Relaxed structures: Fd-3m Co3O4(110) on P-4m2 Ga2AsP(100) [zincblende (110)]

1 cell of Co3O4(110) on 2 of Ga2AsP(100), with [1-10] along [001]; the film is strained by −2.0% and −2.5% in the plane and +2.5% along its normal. The learned potential PET-MAD placed the film on the substrate, for up to three pairs of terminations. DFT then relaxed up to 6 Å on each side of the interface, with the rest of the substrate held and the rest of the film rigid, and the same atoms of each slab alone.

The interface (12 As, 48 Co, 24 Ga, 64 O and 12 P atoms), relaxed in r2SCAN+rVV10:
160
Lattice="0 5.5611 0 -7.8245 0 0 0 0 60.48" pbc="T T F"
As -3.912 0.17 6.906
As 0 0.17 6.906
Ga -5.869 4.547 7.642
Ga -1.956 4.547 7.642
Ga -7.818 1.435 9.028
Ga -3.906 1.435 9.028
P -5.863 2.784 9.176
P -1.951 2.784 9.176
As -7.821 0.038 11.068
As -3.908 0.038 11.068
Ga -5.864 4.15 11.126
Ga -1.952 4.15 11.126
Ga -3.912 1.439 13.053
Ga 0 1.439 13.053
P -5.868 2.781 13.053
P -1.956 2.781 13.053
As -3.912 0 15.009
As 0 0 15.009
Ga -5.868 4.122 15.009
Ga -1.956 4.122 15.009
Ga -3.912 1.439 16.966
Ga 0 1.439 16.966
P -5.868 2.781 16.966
P -1.956 2.781 16.966
As -3.912 0 18.922
As 0 0 18.922
Ga -5.868 4.122 18.922
Ga -1.956 4.122 18.922
Ga -3.912 1.439 20.878
Ga 0 1.439 20.878
P -5.868 2.781 20.878
P -1.956 2.781 20.878
As -3.912 0 22.834
As 0 0 22.834
Ga -5.868 4.122 22.834
Ga -1.956 4.122 22.834
Ga -7.782 1.438 24.793
Ga -3.889 1.439 24.785
P -5.836 2.796 24.812
P -1.922 2.776 24.783
As -3.844 0.009 26.741
Ga -1.903 4.112 26.747
Ga -5.796 4.109 26.805
As -7.76 5.557 26.759
Ga -3.721 1.609 28.564
Ga -0.137 1.611 28.552
P -1.901 3.057 28.827
P -5.761 2.852 28.895
O -4.171 0.505 30.052
Co -5.979 0.725 30.206
O -0.074 0.671 30.236
Co -5.072 3.429 31.287
Co -0.232 4.752 31.5
O -6.141 4.963 31.545
Co -3.096 0.58 31.577
Co -0.236 2.008 31.623
O -6.15 1.898 31.658
O -2.065 2.068 31.707
O -2.041 4.677 31.666
O -0.298 3.403 32.815
O -0.088 0.638 32.9
Co -6.066 0.617 33.02
Co -2.186 3.396 32.972
O -4.072 3.402 33.092
O -4.186 0.612 33.16
Co -1.164 0.618 34.437
O -5.992 1.854 34.445
Co -4.12 2.015 34.426
O -2.247 2.171 34.443
Co -7.093 3.397 34.424
O -2.246 4.633 34.436
Co -4.119 4.783 34.429
O -5.993 4.935 34.444
O -4.215 0.618 35.725
O -4.013 3.399 35.725
Co -6.07 0.618 35.874
Co -2.158 3.399 35.874
O -0.101 0.618 36.024
O -0.302 3.399 36.024
Co -3.136 0.618 37.328
O -6.171 1.865 37.328
Co -0.202 2.009 37.328
O -2.057 2.152 37.328
Co -5.092 3.399 37.328
O -2.057 4.646 37.328
Co -0.202 4.789 37.328
O -6.171 4.933 37.328
O -0.101 0.618 38.631
O -0.302 3.399 38.631
Co -6.07 0.618 38.781
Co -2.158 3.399 38.781
O -4.215 0.618 38.931
O -4.013 3.399 38.931
Co -1.18 0.618 40.234
O -5.969 1.865 40.234
Co -4.114 2.009 40.234
O -2.258 2.152 40.234
Co -7.048 3.399 40.234
O -2.258 4.646 40.234
Co -4.114 4.789 40.234
O -5.969 4.933 40.234
O -4.215 0.618 41.538
O -4.013 3.399 41.538
Co -6.07 0.618 41.688
Co -2.158 3.399 41.688
O -0.101 0.618 41.837
O -0.302 3.399 41.837
Co -3.136 0.618 43.141
O -6.171 1.865 43.141
Co -0.202 2.009 43.141
O -2.057 2.152 43.141
Co -5.092 3.399 43.141
O -2.057 4.646 43.141
Co -0.202 4.789 43.141
O -6.171 4.933 43.141
O -0.101 0.618 44.444
O -0.302 3.399 44.444
Co -6.07 0.618 44.594
Co -2.158 3.399 44.594
O -4.215 0.618 44.744
O -4.013 3.399 44.744
Co -1.18 0.618 46.047
O -5.969 1.865 46.047
Co -4.114 2.009 46.047
O -2.258 2.152 46.047
Co -7.048 3.399 46.047
O -2.258 4.646 46.047
Co -4.114 4.789 46.047
O -5.969 4.933 46.047
O -4.215 0.618 47.351
O -4.013 3.399 47.351
Co -6.07 0.618 47.501
Co -2.158 3.399 47.501
O -0.101 0.618 47.65
O -0.302 3.399 47.65
Co -3.136 0.618 48.954
O -6.171 1.865 48.954
Co -0.202 2.009 48.954
O -2.057 2.152 48.954
Co -5.092 3.399 48.954
O -2.057 4.646 48.954
Co -0.202 4.789 48.954
O -6.171 4.933 48.954
O -0.101 0.618 50.258
O -0.302 3.399 50.258
Co -6.07 0.618 50.407
Co -2.158 3.399 50.407
O -4.215 0.618 50.557
O -4.013 3.399 50.557
Co -1.18 0.618 51.861
O -5.969 1.865 51.861
Co -4.114 2.009 51.861
O -2.258 2.152 51.861
Co -7.048 3.399 51.861
O -2.258 4.646 51.861
Co -4.114 4.789 51.861
O -5.969 4.933 51.861
O -4.013 3.399 53.164
Co -2.158 3.399 53.314
O -0.302 3.399 53.464

The strained slab of Fd-3m Co3O4(110) alone (48 Co and 64 O atoms), relaxed in r2SCAN+rVV10:
112
Lattice="0 5.5611 0 -7.8245 0 0 0 0 38.4" pbc="T T F"
O -4.264 0.674 7.491
Co -5.964 0.63 7.701
O -0.039 0.621 7.785
Co -3.081 0.623 8.873
O -6.089 1.906 9.07
Co -0.195 1.973 9.081
O -1.991 2.123 9.126
Co -4.973 3.393 9.138
O -1.989 4.713 9.136
Co -0.179 4.832 9.076
O -6.069 4.891 9.09
O -0.213 3.407 10.309
O -7.82 0.624 10.397
Co -5.962 0.627 10.511
Co -2.081 3.413 10.468
O -4.086 0.629 10.642
O -3.929 3.413 10.684
O -5.889 1.867 11.941
Co -4.009 2.012 11.948
O -2.135 2.173 11.949
Co -7.009 3.408 11.923
Co -4.011 4.806 11.949
O -5.889 4.95 11.943
Co -1.064 0.622 11.963
O -2.137 4.644 11.954
O -4.112 0.628 13.237
O -3.911 3.409 13.237
Co -5.968 0.628 13.387
Co -2.056 3.409 13.387
O -7.823 0.628 13.537
O -0.2 3.409 13.537
Co -3.034 0.628 14.84
O -6.069 1.876 14.84
Co -0.1 2.019 14.84
O -1.955 2.162 14.84
Co -4.99 3.409 14.84
O -1.955 4.656 14.84
Co -0.1 4.799 14.84
O -6.069 4.943 14.84
O -7.823 0.628 16.144
O -0.2 3.409 16.144
Co -5.968 0.628 16.293
Co -2.056 3.409 16.293
O -4.112 0.628 16.443
O -3.911 3.409 16.443
Co -1.078 0.628 17.747
O -5.867 1.876 17.747
Co -4.012 2.019 17.747
O -2.156 2.162 17.747
Co -6.946 3.409 17.747
O -2.156 4.656 17.747
Co -4.012 4.799 17.747
O -5.867 4.943 17.747
O -4.112 0.628 19.05
O -3.911 3.409 19.05
Co -5.968 0.628 19.2
Co -2.056 3.409 19.2
O -7.823 0.628 19.35
O -0.2 3.409 19.35
Co -3.034 0.628 20.653
O -6.069 1.876 20.653
Co -0.1 2.019 20.653
O -1.955 2.162 20.653
Co -4.99 3.409 20.653
O -1.955 4.656 20.653
Co -0.1 4.799 20.653
O -6.069 4.943 20.653
O -7.823 0.628 21.957
O -0.2 3.409 21.957
Co -5.968 0.628 22.107
Co -2.056 3.409 22.107
O -4.112 0.628 22.256
O -3.911 3.409 22.256
Co -1.078 0.628 23.56
O -5.867 1.876 23.56
Co -4.012 2.019 23.56
O -2.156 2.162 23.56
Co -6.946 3.409 23.56
O -2.156 4.656 23.56
Co -4.012 4.799 23.56
O -5.867 4.943 23.56
O -4.112 0.628 24.863
O -3.911 3.409 24.863
Co -5.968 0.628 25.013
Co -2.056 3.409 25.013
O -7.823 0.628 25.163
O -0.2 3.409 25.163
Co -3.034 0.628 26.466
O -6.069 1.876 26.466
Co -0.1 2.019 26.466
O -1.955 2.162 26.466
Co -4.99 3.409 26.466
O -1.955 4.656 26.466
Co -0.1 4.799 26.466
O -6.069 4.943 26.466
O -7.823 0.628 27.77
O -0.2 3.409 27.77
Co -5.968 0.628 27.92
Co -2.056 3.409 27.92
O -4.112 0.628 28.069
O -3.911 3.409 28.069
Co -1.078 0.628 29.373
O -5.867 1.876 29.373
Co -4.012 2.019 29.373
O -2.156 2.162 29.373
Co -6.946 3.409 29.373
O -2.156 4.656 29.373
Co -4.012 4.799 29.373
O -5.867 4.943 29.373
O -3.911 3.409 30.677
Co -2.056 3.409 30.826
O -0.2 3.409 30.976

The interface (12 As, 48 Co, 24 Ga, 64 O and 12 P atoms), relaxed in r2SCAN+rVV10:
160
Lattice="0 5.5611 0 -7.8245 0 0 0 0 60.48" pbc="T T F"
P -5.868 2.947 7.015
P -1.956 2.947 7.015
Ga -3.914 1.808 7.556
Ga -0.001 1.808 7.556
Ga -5.863 4.116 9.083
Ga -1.951 4.116 9.083
As -7.82 5.553 9.126
As -3.908 5.553 9.126
Ga -7.823 1.444 11.097
Ga -3.91 1.444 11.097
P -5.867 2.796 11.083
P -1.955 2.796 11.083
As -3.912 0 13.044
As 0 0 13.044
Ga -5.868 4.122 13.044
Ga -1.956 4.122 13.044
Ga -3.912 1.439 15
Ga 0 1.439 15
P -5.868 2.781 15
P -1.956 2.781 15
As -3.912 0 16.956
As 0 0 16.956
Ga -5.868 4.122 16.956
Ga -1.956 4.122 16.956
Ga -3.912 1.439 18.913
Ga 0 1.439 18.913
P -5.868 2.781 18.913
P -1.956 2.781 18.913
As -3.912 0 20.869
As 0 0 20.869
Ga -5.868 4.122 20.869
Ga -1.956 4.122 20.869
Ga -3.912 1.439 22.825
Ga 0 1.439 22.825
P -5.868 2.781 22.825
P -1.956 2.781 22.825
As -7.797 0.009 24.809
Ga -5.843 4.123 24.764
Ga -1.926 4.125 24.77
As -3.885 5.561 24.796
P -5.8 2.773 26.7
P -1.905 2.761 26.711
Ga -7.759 1.428 26.797
Ga -3.86 1.4 26.798
Ga -5.692 4.274 28.51
Ga -2.082 4.266 28.503
As -7.731 0.059 28.893
As -3.85 0.245 28.93
O -6.136 3.137 29.985
O -2.04 3.278 30.182
Co -0.124 3.315 30.172
Co -7.028 0.473 31.367
Co -2.207 1.792 31.467
O -0.294 2.003 31.52
Co -5.085 3.18 31.53
O -0.294 4.493 31.623
Co -2.202 4.603 31.588
O -4.013 1.722 31.66
O -4.032 4.656 31.692
O -2.26 0.437 32.784
O -2.053 3.243 32.87
Co -4.143 0.428 32.954
Co -0.208 3.214 32.992
O -6.025 0.43 33.084
O -6.151 3.2 33.133
Co -1.235 0.426 34.399
O -4.205 1.663 34.42
Co -6.08 1.813 34.411
O -0.131 1.964 34.416
Co -3.122 3.207 34.409
O -0.129 4.445 34.424
Co -6.08 4.6 34.408
O -4.206 4.758 34.422
O -5.976 0.424 35.702
O -6.177 3.205 35.702
Co -4.12 0.424 35.852
Co -0.208 3.205 35.852
O -2.265 0.424 36.002
O -2.063 3.205 36.002
Co -7.055 0.424 37.305
O -4.02 1.671 37.305
Co -2.164 1.814 37.305
O -0.309 1.957 37.305
Co -5.098 3.205 37.305
O -0.309 4.452 37.305
Co -2.164 4.595 37.305
O -4.02 4.738 37.305
O -2.265 0.424 38.609
O -2.063 3.205 38.609
Co -4.12 0.424 38.759
Co -0.208 3.205 38.759
O -5.976 0.424 38.908
O -6.177 3.205 38.908
Co -1.186 0.424 40.212
O -4.221 1.671 40.212
Co -6.077 1.814 40.212
O -0.107 1.957 40.212
Co -3.142 3.205 40.212
O -0.107 4.452 40.212
Co -6.077 4.595 40.212
O -4.221 4.738 40.212
O -5.976 0.424 41.515
O -6.177 3.205 41.515
Co -4.12 0.424 41.665
Co -0.208 3.205 41.665
O -2.265 0.424 41.815
O -2.063 3.205 41.815
Co -7.055 0.424 43.118
O -4.02 1.671 43.118
Co -2.164 1.814 43.118
O -0.309 1.957 43.118
Co -5.098 3.205 43.118
O -0.309 4.452 43.118
Co -2.164 4.595 43.118
O -4.02 4.738 43.118
O -2.265 0.424 44.422
O -2.063 3.205 44.422
Co -4.12 0.424 44.572
Co -0.208 3.205 44.572
O -5.976 0.424 44.721
O -6.177 3.205 44.721
Co -1.186 0.424 46.025
O -4.221 1.671 46.025
Co -6.077 1.814 46.025
O -0.107 1.957 46.025
Co -3.142 3.205 46.025
O -0.107 4.452 46.025
Co -6.077 4.595 46.025
O -4.221 4.738 46.025
O -5.976 0.424 47.329
O -6.177 3.205 47.329
Co -4.12 0.424 47.478
Co -0.208 3.205 47.478
O -2.265 0.424 47.628
O -2.063 3.205 47.628
Co -7.055 0.424 48.931
O -4.02 1.671 48.931
Co -2.164 1.814 48.931
O -0.309 1.957 48.931
Co -5.098 3.205 48.931
O -0.309 4.452 48.931
Co -2.164 4.595 48.931
O -4.02 4.738 48.931
O -2.265 0.424 50.235
O -2.063 3.205 50.235
Co -4.12 0.424 50.385
Co -0.208 3.205 50.385
O -5.976 0.424 50.535
O -6.177 3.205 50.535
Co -1.186 0.424 51.838
O -4.221 1.671 51.838
Co -6.077 1.814 51.838
O -0.107 1.957 51.838
Co -3.142 3.205 51.838
O -0.107 4.452 51.838
Co -6.077 4.595 51.838
O -4.221 4.738 51.838
O -5.976 0.424 53.142
Co -4.12 0.424 53.291
O -2.265 0.424 53.441
